Relaxed surfaces of GeS2 (C2/c)

Miller indices refer to the conventional cell with roughly a = 10.0 Å, b = 10.0 Å, c = 12.0 Å, beta = 102.1°. A slab's termination, or an adsorbate's site, needn't be the most stable one. Unless it was free, the lattice is the bulk crystal's, which may come from another functional.

A (001) slab (8 Ge and 16 S atoms), relaxed in r2SCAN+rVV10:
24
Lattice="6.9842 0 0 0.0001 6.9842 0 0 0 25.266" pbc="T T F"
S 6.983 2.618 6.945
S 0.002 6.111 7.016
Ge 6.982 0.9 8.374
Ge 6.982 4.337 8.374
S 1.834 0.784 9.604
S 5.142 0.782 9.598
S 1.833 4.455 9.605
S 5.141 4.455 9.597
Ge 1.715 2.619 10.84
Ge 5.259 2.619 10.831
S 3.49 2.619 12.196
S 6.975 2.619 12.264
S 1.754 6.11 13.002
S 5.239 6.11 13.07
Ge 0.03 6.11 14.426
Ge 3.471 6.11 14.435
S 3.587 0.963 15.668
S 6.895 0.961 15.662
S 3.588 4.274 15.669
S 6.896 4.274 15.661
Ge 1.747 0.845 16.892
Ge 1.748 4.392 16.892
S 1.743 2.619 18.25
S 1.746 6.111 18.321
